Relaxed point defects in La2Ti2O7 (Cmc21)

Each is one defect in a periodic cell, named by the atoms that it adds and removes. Nearby atoms may have rearranged, and its site needn't be the most stable one. Unless it was free, the lattice is the bulk crystal's, which may come from another functional.

O in place of one La atom (La15O57Ti16, charge -3), loosely relaxed in r2SCAN:
88
Lattice="7.8168 0 5.5811 -7.8168 0 5.5811 1.9542 -12.7962 0" pbc="T T T"
O -0.068 -7.278 1.046
O 1.839 -5.229 1.134
O 0.085 -12.641 1.398
O 3.827 -12.621 1.399
O -0.335 -9.868 1.655
O -1.919 -2.41 1.77
O 1.92 -2.402 1.761
La 1.983 -7.488 2.307
La -1.959 -7.818 2.438
O 3.902 -4.029 2.523
Ti -1.946 -4.199 2.569
Ti 1.933 -4.143 2.595
La -0.004 -1.19 2.588
Ti 0.011 -11.295 2.716
Ti 3.888 -11.275 2.726
O -1.949 -11.724 2.917
O 5.849 -11.727 2.927
La 3.871 -1.433 2.887
O 1.95 -11.378 2.969
O 0.003 -3.888 3.001
O 3.794 -7.713 3.841
O -1.992 -5.659 3.786
O 5.791 -5.661 3.783
O 2.02 -5.565 3.836
O -4.001 -7.64 3.851
O 0.112 -7.612 3.92
O -1.811 -0.316 4.153
O 1.805 -0.31 4.153
O -0.054 -10.457 4.52
O 3.951 -10.462 4.543
O -3.794 -10.372 4.489
O 7.687 -10.385 4.485
O -5.432 -2.962 4.531
O -2.333 -2.999 4.535
O 2.328 -2.977 4.53
O 5.43 -2.992 4.554
La 7.796 -5.387 5.095
La -0.007 -5.347 5.114
La -3.882 -5.067 5.246
O -1.956 -8.735 5.311
O 5.85 -8.724 5.311
Ti -3.927 -8.637 5.347
La 3.916 -5.023 5.27
Ti -0.027 -8.694 5.396
Ti 7.935 -8.73 5.393
Ti 3.974 -8.644 5.369
La 1.954 -11.5 5.483
O 7.818 -1.606 5.517
Ti -5.852 -1.491 5.544
Ti -1.952 -1.581 5.604
Ti 1.945 -1.559 5.601
Ti 5.849 -1.51 5.55
La -2.014 -11.373 5.687
La 5.887 -11.372 5.704
O -5.843 -8.763 5.727
O -0.002 -1.588 5.702
O 1.937 -8.979 5.773
O -3.852 -1.092 5.886
O 3.853 -1.094 5.891
O -0.046 -7.27 6.636
O -3.813 -7.16 6.587
O 3.933 -7.163 6.575
O 5.975 -5.161 6.647
O -1.826 -5.085 6.64
O 1.839 -5.193 6.717
O 0.283 -12.53 6.969
O 3.627 -12.516 6.962
O -0.553 -9.888 7.226
O -3.572 -9.835 7.271
O 4.437 -9.842 7.251
O -1.949 -2.361 7.415
O 1.949 -2.366 7.406
La 1.968 -7.555 7.911
O 1.944 -10.503 7.978
La -1.966 -7.861 8.066
O 3.921 -4.043 8.105
Ti -1.971 -4.184 8.171
Ti 1.949 -4.149 8.202
Ti -0.055 -11.256 8.395
Ti 3.939 -11.227 8.41
La -0.006 -1.276 8.374
La 3.958 -1.436 8.469
O -0.003 -3.877 8.615
O 1.947 -11.603 8.95
O 2.014 -5.571 9.42
O 0.108 -7.611 9.498
O -2.035 -0.35 9.665
O 2.036 -0.324 9.672

O in place of one La atom (La15O57Ti16, charge -5), loosely relaxed in r2SCAN:
88
Lattice="7.8168 0 5.5811 -7.8168 0 5.5811 1.9542 -12.7962 0" pbc="T T T"
O -0.038 -7.284 1.031
O 1.829 -5.235 1.138
O 0.186 -12.674 1.367
O 3.754 -12.663 1.38
O -0.296 -9.864 1.634
O -1.897 -2.418 1.811
O 1.908 -2.419 1.8
La 1.984 -7.523 2.334
La -1.982 -7.824 2.365
O 3.902 -4.046 2.512
Ti -1.947 -4.2 2.57
Ti 1.932 -4.157 2.598
La 0.004 -1.165 2.624
Ti -0.019 -11.32 2.708
Ti 3.947 -11.296 2.723
O -1.856 -11.756 2.795
La 3.884 -1.398 2.891
O 1.964 -11.437 3.022
O 0.006 -3.921 3.024
O -3.989 -7.672 3.821
O 3.874 -7.73 3.763
O 5.784 -5.659 3.796
O -2.03 -5.642 3.799
O 2.041 -5.586 3.847
O 0.03 -7.582 3.867
O 5.666 -0.36 4.138
O -5.679 -0.346 4.143
O -1.838 -0.317 4.185
O 1.864 -0.306 4.196
O -3.752 -10.384 4.494
O -0.089 -10.436 4.485
O 3.994 -10.447 4.519
O 7.603 -10.387 4.48
O -5.404 -2.986 4.567
O -2.341 -3.005 4.562
O 2.345 -2.983 4.553
O 5.407 -2.997 4.584
La 7.802 -5.425 5.077
La -0.014 -5.35 5.092
Ti -3.92 -8.649 5.331
Ti 3.988 -8.624 5.324
La -3.895 -5.044 5.264
La 3.918 -4.969 5.301
Ti 7.941 -8.757 5.389
O -1.971 -8.702 5.374
Ti -0.019 -8.683 5.355
O 5.855 -8.686 5.392
La 1.952 -11.416 5.459
O 1.933 -8.879 5.51
O 7.82 -1.652 5.499
Ti -1.945 -1.582 5.622
Ti 1.948 -1.568 5.623
Ti -5.858 -1.48 5.566
Ti 5.859 -1.481 5.578
O -5.844 -8.783 5.706
O 0.006 -1.63 5.659
La -1.964 -11.378 5.758
La 5.817 -11.366 5.818
O -3.827 -1.101 5.967
O 3.832 -1.096 5.994
O 3.9 -7.123 6.519
O -3.849 -7.15 6.565
O -0.015 -7.248 6.596
O 5.994 -5.176 6.654
O -1.824 -5.105 6.651
O 1.819 -5.146 6.696
O 0.354 -12.501 6.989
O 3.549 -12.453 6.996
O -0.471 -9.863 7.16
O -3.607 -9.829 7.25
O 4.327 -9.788 7.216
O -1.934 -2.378 7.428
O 1.933 -2.363 7.433
O 1.914 -10.097 7.89
La 1.978 -7.671 7.869
La -1.938 -7.892 7.977
O 3.921 -4.046 8.062
Ti -1.976 -4.201 8.187
Ti 1.951 -4.164 8.207
O -2.018 -11.739 8.37
Ti 0.317 -11.175 8.429
Ti 3.505 -11.123 8.447
La -0.008 -1.304 8.418
La 3.95 -1.418 8.494
O -0.002 -3.927 8.633
O 1.928 -11.972 9.171
O 2.034 -5.599 9.406
O 0.099 -7.631 9.483

O in place of one La atom (La15O57Ti16, charge +2, atomic moments summing to 0.9 μB), loosely relaxed in r2SCAN:
88
Lattice="7.8168 0 5.5811 -7.8168 0 5.5811 1.9542 -12.7962 0" pbc="T T T"
O 0.005 -1.273 0.355
O 2.084 -4.833 0.964
O 0.905 -7.192 1.092
O 2.103 -2.294 1.698
O 1.999 -7.412 1.864
Ti -1.922 -4.194 2.537
O -0.009 -3.959 2.478
O 1.934 -11.336 2.56
Ti 2.049 -4.161 2.639
Ti 3.895 -11.203 2.727
La -1.99 -7.607 2.678
La 0.049 -1.531 2.799
La 3.907 -1.289 2.803
Ti 0.023 -11.531 2.914
O 3.956 -3.895 3.035
O -1.932 -11.671 3.092
O 5.847 -11.635 3.103
O 6.027 -5.586 3.795
O -1.935 -5.54 3.833
O 1.946 -5.483 3.86
O 0.017 -7.463 3.986
O -1.697 -0.178 4.015
O -4.03 -7.512 4.077
O 1.705 -0.164 4.101
O 4.217 -7.643 4.177
O 1.636 -2.848 4.343
O -3.894 -10.39 4.443
O 0.054 -10.348 4.431
O -1.73 -2.885 4.385
O 6.238 -2.939 4.424
O 3.879 -10.379 4.498
O 7.812 -10.43 4.508
La 3.978 -5.453 5.123
La -3.989 -5.156 5.059
La 0.022 -5.203 5.222
Ti 8.065 -8.772 5.34
Ti -0.001 -8.562 5.343
La 7.87 -4.787 5.299
O -3.906 -1.278 5.322
O 3.91 -1.311 5.348
Ti -3.956 -8.786 5.39
O -2.01 -8.682 5.382
La -5.858 -11.648 5.504
Ti 5.885 -1.552 5.524
Ti 1.92 -1.51 5.511
La 1.975 -11.496 5.601
La 5.819 -11.453 5.584
La -1.941 -11.319 5.632
O -5.808 -9.222 5.571
Ti 3.754 -8.715 5.553
Ti -1.946 -1.57 5.59
Ti -5.866 -1.51 5.551
O 1.924 -8.906 5.806
O -0.036 -1.193 5.89
O 6.167 -8.748 5.967
O -0.038 -7.188 6.647
O -2.212 -5.402 6.725
O 2.053 -5.308 6.671
O 5.903 -5.343 6.714
O -0.182 -12.567 6.849
O -3.757 -12.487 6.837
O 7.682 -12.457 6.824
O 3.913 -7.321 6.786
O -4.628 -7.242 6.777
O 4.069 -12.637 6.885
O 7.001 -9.521 6.962
O 4.155 -9.994 7.143
O -0.351 -9.887 7.228
O -3.523 -9.801 7.198
O -2.105 -2.433 7.224
O 2.046 -2.42 7.209
O 5.732 -2.392 7.249
O -0.028 -3.97 7.938
La -1.979 -7.672 8.003
La 1.887 -7.506 8.005
Ti -1.986 -4.262 8.119
Ti 1.933 -4.185 8.062
O 1.941 -11.407 8.183
Ti 3.926 -11.362 8.317
Ti -0.039 -11.288 8.309
La -0.011 -1.507 8.351
La 3.861 -1.415 8.382
O 3.88 -3.941 8.481
O 1.794 -5.527 9.371
O -0.031 -7.716 9.526
O -1.725 -0.25 9.659
O 1.689 -0.202 9.656
O 1.668 -2.87 9.944

O in place of one La atom (La15O57Ti16, charge +4, atomic moments summing to 0.9 μB), loosely relaxed in r2SCAN:
88
Lattice="7.8168 0 5.5811 -7.8168 0 5.5811 1.9542 -12.7962 0" pbc="T T T"
O 0.002 -1.276 0.288
O 1.795 -5.398 1.11
O 2.09 -2.525 1.527
O 1.216 -6.531 1.553
O 2.421 -7.477 2.077
Ti -1.886 -4.209 2.475
O 1.928 -11.338 2.562
O -0.002 -3.955 2.69
La 0.055 -1.497 2.733
Ti 3.89 -11.226 2.751
La -2.064 -7.715 2.793
Ti 2 -4.122 2.849
La 3.852 -1.315 2.767
Ti 0.007 -11.518 2.887
O 3.9 -3.957 2.906
O -1.949 -11.673 3.055
O 5.844 -11.657 3.108
O 5.943 -5.599 3.694
O -2.025 -5.571 3.774
O 1.971 -5.501 3.942
O 0.001 -7.478 4.008
O -1.712 -0.2 3.962
O 1.68 -0.139 4.081
O -4.104 -7.455 4.217
O 1.791 -2.779 4.238
O 4.279 -7.674 4.251
O -3.971 -10.358 4.421
O 0.037 -10.373 4.433
O -1.922 -2.914 4.359
O 6.137 -2.917 4.355
O 3.89 -10.374 4.501
La -3.955 -5.019 4.973
La 4.018 -5.5 5.179
La -0.056 -5.296 5.216
Ti 8.06 -8.788 5.346
O -2.022 -8.728 5.336
O -3.929 -1.218 5.31
Ti -3.956 -8.82 5.42
Ti -0.002 -8.603 5.361
O 3.904 -1.254 5.36
La -5.862 -11.635 5.522
Ti -1.976 -1.574 5.538
Ti -5.871 -1.534 5.507
Ti 5.87 -1.538 5.488
Ti 1.924 -1.446 5.511
La 1.952 -11.511 5.556
La -1.968 -11.355 5.604
La 5.833 -11.436 5.584
Ti 3.749 -8.741 5.607
O -5.829 -9.094 5.771
O 1.919 -8.918 5.83
O -0.052 -1.253 5.819
O 6.209 -8.764 6.045
O -2.206 -5.349 6.596
O 1.998 -5.335 6.634
O 6.024 -5.302 6.624
O -0.069 -7.234 6.68
O -0.181 -12.567 6.812
O 4.032 -12.625 6.826
O 7.702 -12.45 6.793
O 3.918 -7.322 6.843
O -3.781 -12.581 6.884
O 7.132 -9.451 7.033
O -4.342 -7.097 7.066
O 4.186 -9.983 7.164
O -0.392 -9.886 7.228
O -3.531 -9.836 7.183
O -2.136 -2.422 7.198
O 2.019 -2.402 7.166
O 5.78 -2.395 7.219
La 1.881 -7.483 8.032
Ti -2.052 -4.251 8.009
Ti 1.95 -4.167 7.976
O -0.06 -3.987 7.999
O 1.929 -11.419 8.134
La -1.918 -7.776 8.084
Ti 3.897 -11.384 8.302
Ti -0.05 -11.321 8.268
O 3.887 -3.969 8.325
La -0.041 -1.49 8.31
La 3.886 -1.439 8.368
O 1.861 -5.476 9.333
O -1.735 -0.213 9.637
O 1.68 -0.178 9.626
O 0.021 -7.535 9.68
O 1.734 -2.886 9.88
O 0.029 -10.359 10.045
La -0.078 -4.796 10.522

O in place of one La atom (La15O57Ti16, charge -2, atomic moments summing to 0.8 μB), loosely relaxed in r2SCAN:
88
Lattice="7.8168 0 5.5811 -7.8168 0 5.5811 1.9542 -12.7962 0" pbc="T T T"
O 0.011 -1.247 0.304
O -0.177 -7.104 1.028
O 2.093 -5.221 1.176
O -0.376 -9.809 1.653
O 2.07 -2.401 1.67
La 1.949 -7.404 2.358
O -0.004 -3.957 2.378
Ti -1.932 -4.163 2.599
Ti 2.012 -4.093 2.639
O 1.967 -11.456 2.732
Ti 0.034 -11.26 2.684
Ti 3.875 -11.294 2.688
La -1.967 -7.883 2.679
La -0.002 -1.423 2.745
La 3.906 -1.258 2.792
O -1.937 -11.568 3.121
O 3.91 -3.891 3.051
O 5.909 -11.532 3.207
O -1.841 -5.641 3.794
O 6 -5.628 3.798
O 0.143 -7.7 3.869
O 1.854 -5.503 3.873
O 3.804 -7.571 3.964
O -4.036 -7.549 3.976
O -1.73 -0.287 4.09
O 1.757 -0.239 4.089
O -4.011 -10.311 4.372
O 1.565 -2.906 4.408
O 0.102 -10.437 4.495
O 3.809 -10.415 4.458
O -1.554 -2.982 4.463
O 6.264 -2.95 4.471
O 5.923 -8.92 5.125
La -3.88 -5.374 5.127
La 3.956 -5.359 5.117
O -1.916 -8.83 5.199
O -3.883 -1.435 5.327
O 3.894 -1.42 5.346
Ti 3.866 -8.71 5.428
Ti -0.03 -8.639 5.387
La -0.011 -4.982 5.378
La 7.799 -4.86 5.401
La 1.956 -11.557 5.471
La -2.023 -11.316 5.51
Ti -4.07 -8.708 5.458
Ti 7.796 -8.545 5.473
Ti -1.943 -1.565 5.54
Ti 5.941 -1.466 5.533
Ti -5.902 -1.442 5.522
La 5.849 -11.359 5.639
Ti 1.959 -1.509 5.551
O 1.984 -8.903 5.82
O -5.885 -8.635 5.841
O -0.007 -1.188 5.976
O -0.084 -7.17 6.599
O -2.08 -5.069 6.647
O 5.716 -5.045 6.64
O -3.751 -7.288 6.674
O 4.069 -7.307 6.652
O 4.163 -12.598 6.836
O -0.282 -12.545 6.82
O 2.107 -5.241 6.755
O 7.516 -12.612 6.94
O -3.557 -12.631 6.961
O -3.536 -9.89 7.171
O 4.262 -9.921 7.172
O -0.337 -9.862 7.272
O -2.065 -2.358 7.316
O 2.083 -2.396 7.279
O 5.764 -2.371 7.295
La 1.943 -7.461 7.923
O 1.949 -11.523 7.994
O 0.003 -3.95 7.965
La -1.919 -7.872 8.166
Ti -1.907 -4.165 8.182
Ti 2.011 -4.119 8.219
Ti -0.024 -11.369 8.252
La 3.934 -1.235 8.346
Ti 3.856 -11.287 8.372
La 0.007 -1.425 8.419
O 3.907 -3.904 8.636
O 0.15 -7.795 9.43
O 1.818 -5.51 9.451
O -1.889 -0.334 9.547
O 1.891 -0.245 9.595
O 1.572 -2.887 9.998
O 0.393 -10.505 10.168
O 1.344 -11.186 10.846

O in place of one La atom (La15O57Ti16, charge -4, atomic moments summing to 0.9 μB), loosely relaxed in r2SCAN:
88
Lattice="7.8168 0 5.5811 -7.8168 0 5.5811 1.9542 -12.7962 0" pbc="T T T"
O -0.038 -7.277 1.037
O 1.825 -5.225 1.14
O 0.142 -12.66 1.383
O 3.785 -12.642 1.383
O -0.299 -9.866 1.648
O -1.897 -2.416 1.783
O 1.901 -2.408 1.771
La 1.984 -7.502 2.317
La -1.972 -7.81 2.369
O 3.902 -4.03 2.483
Ti -1.95 -4.2 2.575
Ti 1.925 -4.144 2.603
La 0.002 -1.167 2.612
Ti -0.025 -11.313 2.721
Ti 3.928 -11.291 2.731
O -1.915 -11.737 2.823
La 3.875 -1.413 2.881
O 1.957 -11.419 3.009
O 0.002 -3.91 3.024
O -3.98 -7.688 3.822
O 3.845 -7.733 3.787
O -2.027 -5.641 3.803
O 2.041 -5.573 3.844
O 5.773 -5.648 3.801
O 0.062 -7.592 3.89
O 5.715 -0.341 4.103
O -1.848 -0.314 4.166
O 1.86 -0.306 4.172
O 3.985 -10.456 4.535
O -3.739 -10.38 4.5
O -0.081 -10.443 4.509
O 7.616 -10.379 4.484
O -5.415 -2.964 4.544
O -2.346 -3.001 4.545
O 2.345 -2.98 4.536
O 5.414 -2.985 4.563
La 7.8 -5.408 5.084
La -0.009 -5.349 5.103
Ti -3.924 -8.651 5.337
Ti 3.977 -8.633 5.333
La -3.895 -5.021 5.288
La 3.907 -4.975 5.315
O -1.957 -8.706 5.402
Ti -0.023 -8.683 5.366
O 5.848 -8.692 5.402
Ti 7.935 -8.746 5.395
La 1.955 -11.454 5.484
O 7.819 -1.615 5.486
O 1.939 -8.928 5.626
Ti -1.949 -1.58 5.609
O 0.003 -1.606 5.647
Ti 1.949 -1.562 5.609
Ti -5.857 -1.474 5.551
Ti 5.855 -1.488 5.563
La -1.981 -11.375 5.747
O -5.842 -8.777 5.698
La 5.851 -11.372 5.778
O -3.842 -1.097 5.935
O 3.848 -1.1 5.951
O 3.894 -7.146 6.547
O -0.01 -7.262 6.616
O -3.846 -7.145 6.566
O 1.819 -5.168 6.713
O 5.985 -5.186 6.662
O -1.819 -5.116 6.66
O 0.324 -12.534 6.974
O 3.589 -12.507 6.972
O -0.489 -9.884 7.213
O 4.381 -9.832 7.249
O -3.604 -9.83 7.269
O -1.928 -2.372 7.414
O 1.929 -2.369 7.413
O 1.95 -10.294 7.876
La 1.97 -7.648 7.91
La -1.953 -7.861 7.985
O 3.919 -4.037 8.056
Ti -1.98 -4.192 8.186
Ti 1.945 -4.16 8.211
O -1.979 -11.735 8.402
Ti 0.141 -11.223 8.413
Ti 3.722 -11.186 8.426
La -0.004 -1.288 8.397
La 3.948 -1.422 8.474
O -0.002 -3.907 8.635
O 1.934 -11.824 9.122
O 2.039 -5.591 9.418
O 0.088 -7.622 9.492
O 2.095 -0.318 9.686

O in place of one Ti atom (La16O57Ti15, charge +2, atomic moments summing to 1.7 μB), loosely relaxed in r2SCAN:
88
Lattice="7.8168 0 5.5811 -7.8168 0 5.5811 1.9542 -12.7962 0" pbc="T T T"
O 0.135 -7.271 0.992
O 0.222 -12.579 1.214
O 1.984 -5.179 1.355
O 0.303 -9.928 1.619
O 3.564 -9.836 1.62
O 1.951 -2.301 1.646
O -1.909 -2.385 1.696
La -1.918 -7.494 2.327
La 1.949 -8.038 2.436
O 2.41 -4.723 2.524
Ti -1.857 -4.109 2.624
Ti 3.851 -11.243 2.715
Ti 0.015 -11.312 2.782
La 0.088 -1.403 2.783
O 1.949 -11.598 3.112
O -0.146 -3.787 3.118
O 2.193 -5.642 3.535
O 4.408 -3.373 3.666
O 3.967 -7.725 3.826
O -3.83 -7.566 3.825
O -1.979 -5.563 3.84
O 5.811 -5.567 3.825
O -0.007 -7.501 3.888
O -2.106 -0.23 4.041
O 2.104 -0.44 4.05
O 5.645 -0.271 4.076
O -3.801 -10.388 4.436
O -0.136 -10.375 4.426
O -5.525 -3.013 4.444
O -2.383 -2.934 4.438
O 3.982 -10.489 4.498
O 7.692 -10.434 4.471
O 5.564 -3.056 4.538
La 7.797 -5.322 5.142
La 0.055 -5.165 5.078
La -3.871 -5.093 5.074
O 2.093 -3.262 5.079
O -5.867 -8.862 5.226
O 1.938 -8.845 5.28
Ti 7.791 -8.654 5.326
Ti -3.913 -8.564 5.307
Ti -0.031 -8.581 5.358
Ti 3.908 -8.642 5.354
O -0.046 -1.386 5.397
La -1.981 -11.462 5.537
La 3.952 -5.034 5.491
Ti -5.871 -1.602 5.547
Ti -1.966 -1.519 5.514
La 5.841 -11.435 5.616
La -5.837 -11.316 5.55
La 1.901 -11.311 5.594
O -1.982 -8.844 5.702
Ti 1.943 -1.402 5.686
Ti 5.837 -1.312 5.673
O 5.866 -8.902 5.752
O -3.932 -1.12 5.768
O 3.879 -1.159 5.969
O -4.051 -7.163 6.535
O 0.022 -7.213 6.582
O 3.866 -7.215 6.575
O 1.834 -5.291 6.724
O 6.016 -5.261 6.745
O -1.955 -5.161 6.723
O 3.642 -12.606 6.819
O -4.096 -12.511 6.842
O 0.13 -12.577 6.886
O 0.267 -9.859 7.174
O 3.622 -9.917 7.184
O -1.928 -2.408 7.271
O 1.807 -2.403 7.356
La -2.016 -7.458 7.872
La 1.942 -7.725 8.023
O 5.853 -11.525 8.143
O 3.864 -4.06 8.052
O -1.989 -11.418 8.165
Ti 1.968 -4.219 8.163
Ti -1.796 -4.131 8.205
La -3.946 -1.221 8.177
Ti 3.88 -11.286 8.348
Ti -0.007 -11.232 8.308
La -0.044 -1.243 8.407
La 3.872 -1.505 8.49
O 0 -3.893 8.597
O 1.918 -11.565 8.664
O 1.959 -5.649 9.421
O -0.116 -7.575 9.463
O 2.034 -0.241 9.602
O -0.055 -1.456 10.944

O in place of one Ti atom (La16O57Ti15, charge +4, atomic moments summing to 1.7 μB), loosely relaxed in r2SCAN:
88
Lattice="7.8168 0 5.5811 -7.8168 0 5.5811 1.9542 -12.7962 0" pbc="T T T"
O 0.187 -7.3 1.021
O 1.968 -5.172 1.311
O 0.377 -9.953 1.605
O 3.584 -9.838 1.636
O 1.906 -2.32 1.62
O -1.665 -2.48 1.729
La -1.867 -7.55 2.358
Ti -2.153 -4.15 2.419
La 1.971 -8.062 2.53
O 2.297 -4.664 2.493
Ti 3.904 -11.254 2.742
Ti 0.057 -11.303 2.791
La 0.156 -1.304 2.856
O 1.979 -11.623 3.136
O 2.018 -5.55 3.517
O -1.889 -5.463 3.712
O 4.422 -3.411 3.704
O 5.865 -5.605 3.764
O -3.755 -7.533 3.919
O 3.96 -7.555 3.968
O -0.014 -7.517 3.952
O -2.067 -0.306 4.021
O 5.67 -0.295 4.064
O 2.222 -0.248 4.094
O -3.772 -10.4 4.445
O -0.083 -10.399 4.437
O -5.464 -3.043 4.378
O -2.687 -3.013 4.4
O -1.219 -2.991 4.427
O 7.734 -10.46 4.455
O 4.023 -10.394 4.479
O 5.649 -3.093 4.469
O 1.305 -2.83 4.58
La 7.826 -5.394 5.051
La -3.891 -5.274 5.071
O -5.834 -8.888 5.16
La -0.023 -5.239 5.194
O 1.965 -8.832 5.298
La 3.977 -5.295 5.318
Ti 7.837 -8.687 5.366
Ti -3.886 -8.615 5.362
Ti 0.005 -8.604 5.418
Ti 3.951 -8.645 5.42
La -1.958 -11.465 5.547
La -5.792 -11.35 5.547
Ti -5.83 -1.653 5.511
Ti -1.961 -1.455 5.542
La 5.87 -11.477 5.57
La 1.979 -11.284 5.625
Ti 5.923 -1.36 5.623
O 0.035 -1.154 5.587
Ti 2.005 -1.406 5.651
O -1.951 -8.874 5.757
O 5.898 -8.924 5.785
O -3.918 -1.131 5.781
O 3.931 -1.374 5.874
O 1.876 -5.142 6.544
O -4.062 -7.212 6.597
O 6.02 -5.304 6.647
O 0.056 -7.222 6.65
O 3.882 -7.247 6.68
O -2.006 -5.208 6.685
O 0.133 -12.624 6.823
O 3.834 -12.571 6.825
O 8.019 -12.65 6.787
O -4.083 -12.524 6.877
O 0.314 -9.89 7.183
O 3.614 -9.9 7.211
O -1.943 -2.446 7.231
O 1.862 -2.379 7.334
O 3.882 -4.07 7.828
La -1.999 -7.544 7.93
O -1.941 -11.413 8.139
La 1.98 -7.869 8.113
Ti 1.916 -4.197 8.07
O 5.914 -11.501 8.165
Ti -1.817 -4.152 8.157
La -3.946 -1.259 8.193
Ti 0.022 -11.26 8.321
Ti 3.927 -11.295 8.346
La -0.015 -1.271 8.34
La 3.859 -1.384 8.382
O 0.016 -3.944 8.457
O 1.954 -11.614 8.616
O 1.989 -5.662 9.289
O -0.098 -7.606 9.498
O 2.081 -0.249 9.591
O -0.013 -1.466 10.854

O in place of one Ti atom (La16O57Ti15, charge -2), relaxed in r2SCAN:
88
Lattice="7.8168 0 5.5811 -7.8168 0 5.5811 1.9542 -12.7962 0" pbc="T T T"
O 0.09 -7.284 1.051
O 1.792 -5.167 1.089
O 0.312 -12.536 1.38
O 3.624 -12.484 1.374
O 0.44 -9.851 1.678
O 3.486 -9.768 1.695
O -1.679 -2.435 1.659
O 1.788 -2.36 1.726
La -1.961 -7.466 2.321
La 1.979 -7.738 2.553
Ti 1.955 -4.169 2.563
Ti -1.914 -4.115 2.642
Ti 3.812 -11.166 2.746
Ti 0.017 -11.261 2.768
La 4.016 -1.477 2.757
La 0.019 -1.262 2.922
O 0.07 -3.896 3.135
O 1.957 -11.603 3.286
O 4.056 -7.831 3.837
O 2.129 -5.595 3.815
O 5.706 -5.55 3.829
O -3.767 -7.672 3.857
O -0.103 -7.553 3.944
O -2.029 -5.523 3.859
O 2.204 -0.567 4.138
O -5.592 -0.223 4.11
O -2.396 -0.151 4.067
O 5.681 -0.212 4.089
O -2.3 -2.872 4.346
O 2.659 -2.934 4.254
O 5.571 -2.956 4.371
O -0.132 -10.403 4.536
O 3.988 -10.546 4.602
O -3.817 -10.42 4.574
O 7.648 -10.437 4.551
O -5.482 -3.04 4.571
O 1.796 -1.87 4.73
La 0.039 -5.35 5.13
La 7.835 -5.348 5.085
O 1.943 -8.832 5.238
La -3.942 -4.997 5.349
Ti 0.009 -8.673 5.404
Ti 3.942 -8.662 5.413
Ti 7.797 -8.689 5.414
Ti -3.907 -8.609 5.364
La 3.933 -4.938 5.44
O -0.3 -1.016 5.399
Ti -5.866 -1.565 5.543
Ti 5.897 -1.567 5.525
Ti -2.044 -1.467 5.512
La 5.82 -11.698 5.578
La -1.986 -11.548 5.583
La -5.883 -11.376 5.552
La 1.936 -11.347 5.702
O -1.981 -8.878 5.812
O 5.847 -8.914 5.85
O -3.979 -1.173 5.994
O 4.16 -1.185 5.996
O 0.11 -7.273 6.647
O -4.021 -7.156 6.58
O 3.836 -7.151 6.553
O 1.849 -5.092 6.636
O -1.822 -5.276 6.712
O 6.033 -5.239 6.753
O 0.014 -12.534 6.949
O 3.742 -12.438 6.994
O -1.805 -2.418 7.218
O 0.281 -9.861 7.266
O 3.495 -9.749 7.303
O 1.859 -2.415 7.551
La -1.971 -7.493 7.891
O -3.894 -3.965 7.851
O 3.961 -3.995 7.969
O 5.873 -11.233 8.1
La 1.974 -7.78 8.144
Ti -1.931 -4.158 8.17
Ti 1.93 -4.148 8.17
La 0.077 -1.239 8.192
O -2.063 -11.423 8.272
Ti 3.931 -11.195 8.345
La 3.872 -1.481 8.284
Ti -0.029 -11.277 8.384
O -0.014 -3.989 8.581
O 1.912 -11.566 8.699
O 2.059 -5.662 9.394
O -0.146 -7.583 9.529
O 1.94 -8.835 10.737
O 0.056 -1.313 10.838

O in place of one Ti atom (La16O57Ti15, charge -4), loosely relaxed in r2SCAN:
88
Lattice="7.8168 0 5.5811 -7.8168 0 5.5811 1.9542 -12.7962 0" pbc="T T T"
O 1.911 -5.432 0.86
O -0.11 -7.244 0.953
O 0.134 -12.487 1.27
O -0.402 -9.88 1.668
O 2.039 -2.274 1.704
O -2.055 -2.312 1.757
La 1.981 -7.285 2.214
La -2.024 -7.764 2.353
Ti -2.077 -4.227 2.555
O 4.123 -4.042 2.599
Ti 0.007 -11.287 2.749
Ti 3.93 -11.289 2.749
O 1.968 -11.195 2.792
La 0.035 -1.577 2.766
O 5.875 -11.791 2.944
O -1.953 -11.728 2.962
O -0.308 -3.822 3.027
La 3.86 -1.634 2.987
La -3.904 -1.415 3.025
O 3.94 -7.788 3.648
O 1.974 -5.38 3.621
O -0.03 -7.656 3.721
O -2.141 -5.682 3.737
O 5.943 -5.67 3.734
O -1.718 -0.252 4.062
O 1.741 -0.271 4.051
O -0.02 -10.45 4.524
O 3.952 -10.457 4.528
O 7.794 -10.433 4.529
O -5.526 -2.882 4.518
O 5.551 -2.9 4.548
O -3.891 -10.439 4.552
O 2.027 -6.477 4.612
O -2.384 -2.888 4.559
O 2.424 -2.869 4.665
La -0.021 -5.241 4.947
La 3.882 -4.972 5.018
O -1.956 -8.793 5.249
Ti -0.002 -8.625 5.225
Ti 3.923 -8.594 5.222
La 7.869 -5.181 5.208
O 5.867 -8.777 5.279
Ti -3.917 -8.598 5.285
Ti 7.852 -8.628 5.314
La 1.963 -11.489 5.424
La -3.981 -4.915 5.407
La -5.859 -11.502 5.486
Ti -1.969 -1.484 5.614
Ti 1.979 -1.451 5.629
Ti 5.835 -1.48 5.63
La -1.962 -11.309 5.72
La 5.863 -11.301 5.732
O 1.956 -8.974 5.654
Ti -5.852 -1.486 5.651
O 0.008 -1.511 5.665
O 7.815 -1.455 5.732
O -3.895 -0.971 5.67
O 3.924 -0.957 5.707
O -5.855 -8.949 5.755
O 3.96 -7.165 6.447
O -0.053 -7.257 6.484
O -3.77 -7.175 6.483
O -1.762 -5.1 6.573
O 5.868 -5.116 6.584
O 1.764 -5.017 6.699
O -4.034 -12.456 6.813
O 0.202 -12.495 6.85
O 3.746 -12.451 6.837
O -3.461 -9.874 7.268
O -0.416 -9.876 7.276
O 4.308 -9.836 7.279
O -1.965 -2.309 7.337
O 1.991 -2.221 7.396
La 1.961 -7.32 7.724
La -1.901 -7.782 7.946
Ti -1.889 -4.212 8.12
Ti 1.926 -4.049 8.199
O 3.846 -3.903 8.178
La -0.02 -1.262 8.306
Ti -0.043 -11.293 8.361
O 1.954 -11.234 8.423
Ti 3.902 -11.247 8.367
O 0.032 -3.697 8.636
O 3.715 -7.772 9.313
O 2.004 -5.516 9.321
O 0.182 -7.65 9.401
O 1.743 -0.207 9.638
O -1.733 -0.222 9.68
